Relaxed surfaces of SnWO4 (Pnna)

Miller indices refer to the conventional cell with roughly a = 5.6 Å, b = 11.6 Å, c = 5.0 Å. A slab's termination, or an adsorbate's site, needn't be the most stable one. Unless it was free, the lattice is the bulk crystal's, which may come from another functional.

A (121) slab (64 O, 16 Sn and 16 W atoms), relaxed in r2SCAN:
96
Lattice="7.5405 0 0 -0.8632 13.904 0 0 0 27.9458" pbc="T T F"
O 2.261 1.12 7.645
O 5.934 7.962 7.789
O 2.809 6.235 8.261
O 1.858 8.875 8.442
O 4.079 13.327 8.429
O 0.043 0.146 8.77
O 6.018 2.47 8.828
Sn 3.708 4.527 9.002
W 5.974 0.699 9.215
Sn -0.16 4.139 9.246
O 5.609 5.495 9.206
W 2.179 0.842 9.325
W 5.916 7.443 9.403
W 2.084 7.475 9.395
Sn -0.253 10.906 9.379
Sn 3.577 11.502 9.384
O 0.374 6.783 9.456
O 3.812 1.343 9.868
O 4.164 7.759 9.878
O 1.369 12.953 9.921
O 1.143 2.083 10.206
O 6.669 8.972 10.236
O 5.514 11.669 10.442
O 2.756 5.538 10.847
O 6.042 0.403 10.977
O 1.949 8.22 11.182
O 0.785 10.898 11.305
O 7.077 3.964 11.452
O 3.32 12.139 11.544
O 6.209 6.644 11.572
W 1.536 12.538 12.05
O 2.641 0.434 12.247
Sn 0.225 8.954 12.243
W 5.357 12.524 12.188
O -0.436 13.013 12.247
Sn 0.603 2.18 12.287
Sn 4.23 1.974 12.396
O 2.443 3.327 12.424
Sn 3.749 8.716 12.354
O 4.69 4.629 12.62
W 2.665 5.23 12.62
W 6.374 5.296 12.679
O 0.927 5.573 12.938
O 3.398 6.806 13.246
O 5.492 11.092 13.243
O 4.567 13.662 13.359
O 2.152 9.473 13.671
O 1.635 12.013 13.742
O 6.769 3.688 14.204
O 6.252 6.227 14.274
O 3.837 2.038 14.587
O 2.912 4.608 14.702
O 5.006 8.894 14.7
O -0.064 10.127 15.008
W 2.029 10.404 15.267
W 5.739 10.47 15.326
O 3.713 11.072 15.326
O 5.961 12.374 15.522
Sn 4.174 13.726 15.55
Sn 4.654 6.984 15.592
O 6.625 1.362 15.699
O 1.299 2.687 15.699
Sn 0.638 6.746 15.703
Sn 0.261 13.52 15.659
W 3.047 3.176 15.758
W 6.868 3.162 15.895
O 5.083 3.562 16.402
O 2.195 9.056 16.374
O 1.326 11.736 16.494
O 0.078 4.803 16.641
O 6.455 7.48 16.764
O 3.224 1.394 16.969
O 5.648 10.163 17.099
O 2.89 4.031 17.504
O 1.735 6.728 17.71
O -0.28 13.617 17.739
O 7.035 2.748 18.025
O 5.455 0.453 18.078
O 4.24 7.942 18.068
W 2.488 8.257 18.543
O 0.489 8.917 18.49
W 7.088 0.955 18.621
Sn 4.827 4.199 18.562
Sn 1.117 4.794 18.567
W 6.319 8.225 18.55
W 3.293 1.098 18.731
O 2.794 10.205 18.74
Sn 1.023 11.561 18.7
Sn 4.695 11.174 18.944
O 2.386 13.23 19.118
O 1.683 1.65 19.176
O 4.325 2.373 19.517
O 6.545 6.825 19.504
O 5.594 9.465 19.685
O 2.469 7.738 20.156
O 7.006 0.676 20.301
